Relaxed crystal structures

K2Li(SCN)3 (Pna21), relaxed in r2SCAN:
{"group": "Pna2_1", "cell": {"a": 12.085, "b": 9.508, "c": 8.516}, "sites": [["K", "4a", 0.1711, 0.1185, 0], ["K", "4a", 0.1764, 0.1343, 0.5], ["Li", "4a", 0.0856, 0.4656, 0.6468], ["C", "4a", 0.0417, 0.7694, 0.2574], ["C", "4a", 0.1142, 0.7496, 0.7477], ["C", "4a", 0.1326, 0.4349, 0.2936], ["N", "4a", 0.0488, 0.2759, 0.7459], ["N", "4a", 0.1441, 0.432, 0.4309], ["N", "4a", 0.1612, 0.6411, 0.7409], ["S", "4a", 0.0478, 0.8985, 0.7559], ["S", "4a", 0.1154, 0.439, 0.1042], ["S", "4a", 0.1664, 0.8321, 0.2724]]}

CuSCN (P63mc), relaxed in r2SCAN:
{"group": "P6_3mc", "cell": {"a": 3.789, "c": 10.915}, "sites": [["Cu", "2b", "1/3", "2/3", 0], ["N", "2b", "1/3", "2/3", 0.1726], ["C", "2b", "1/3", "2/3", 0.2793], ["S", "2b", "1/3", "2/3", 0.4315]]}

K2Na(SCN)3 (R3), relaxed in r2SCAN:
{"group": "R3", "cell": {"a": 8.91, "c": 11.665}, "sites": [["Na", "3a", 0, 0, 0], ["K", "3a", 0, 0, 0.2953], ["K", "3a", 0, 0, 0.6466], ["N", "9b", 0.2141, 0.9909, 0.1211], ["C", "9b", 0.3486, 0.9994, 0.1352], ["S", "9b", 0.5362, 0.0093, 0.1516]]}

K2Na(SCN)3 (R3c), relaxed in r2SCAN:
{"group": "R3c", "cell": {"a": 8.92, "c": 23.537}, "sites": [["Na", "6a", 0, 0, 0], ["K", "6a", 0, 0, 0.1471], ["K", "6a", 0, 0, 0.3223], ["N", "18b", 0.2224, 0.0112, 0.0605], ["C", "18b", 0.3481, 0.0021, 0.067], ["S", "18b", 0.5254, 0.9913, 0.0745]]}

KSCN (Ima2), relaxed in r2SCAN:
{"group": "Ima2", "cell": {"a": 7.759, "b": 6.861, "c": 6.599}, "sites": [["K", "4a", 0, 0, 0], ["N", "4b", 0.25, 0.6339, 0.1926], ["C", "4b", 0.25, 0.5222, 0.0572], ["S", "4b", 0.25, 0.3632, 0.8722]]}

KSCN (Ima2), relaxed in PBEsol:
{"group": "Ima2", "cell": {"a": 7.802, "b": 6.839, "c": 6.512}, "sites": [["K", "4a", 0, 0, 0], ["N", "4b", 0.25, 0.6285, 0.1984], ["C", "4b", 0.25, 0.5178, 0.0584], ["S", "4b", 0.25, 0.3601, 0.8687]]}

NaSCN (Pca21), relaxed in PBEsol:
{"group": "Pca2_1", "cell": {"a": 6.572, "b": 6.683, "c": 6.537}, "sites": [["Na", "4a", 0.0296, 0.1957, 0.99], ["N", "4a", 0.6155, 0.8629, 0.6191], ["C", "4a", 0.5117, 0.7602, 0.5131], ["S", "4a", 0.3685, 0.6237, 0.3651]]}

NaSCN (Pmn21), relaxed in r2SCAN:
{"group": "Pmn2_1", "cell": {"a": 3.934, "b": 6.71, "c": 5.567}, "sites": [["Na", "2a", 0, 0.3068, 0], ["N", "2a", 0, 0.6324, 0.2259], ["C", "2a", 0, 0.7369, 0.0551], ["S", "2a", 0, 0.8791, 0.8187]]}

KSCN (Pmn21), relaxed in r2SCAN:
{"group": "Pmn2_1", "cell": {"a": 4.48, "b": 7.361, "c": 5.988}, "sites": [["K", "2a", 0, 0.3002, 0], ["N", "2a", 0, 0.6477, 0.2126], ["C", "2a", 0, 0.7439, 0.055], ["S", "2a", 0, 0.8745, 0.8349]]}

LiSCN (Pmn21), relaxed in r2SCAN:
{"group": "Pmn2_1", "cell": {"a": 3.549, "b": 6.682, "c": 5.132}, "sites": [["Li", "2a", 0, 0.3436, 0], ["N", "2a", 0, 0.6193, 0.236], ["C", "2a", 0, 0.7248, 0.0498], ["S", "2a", 0, 0.8645, 0.7934]]}
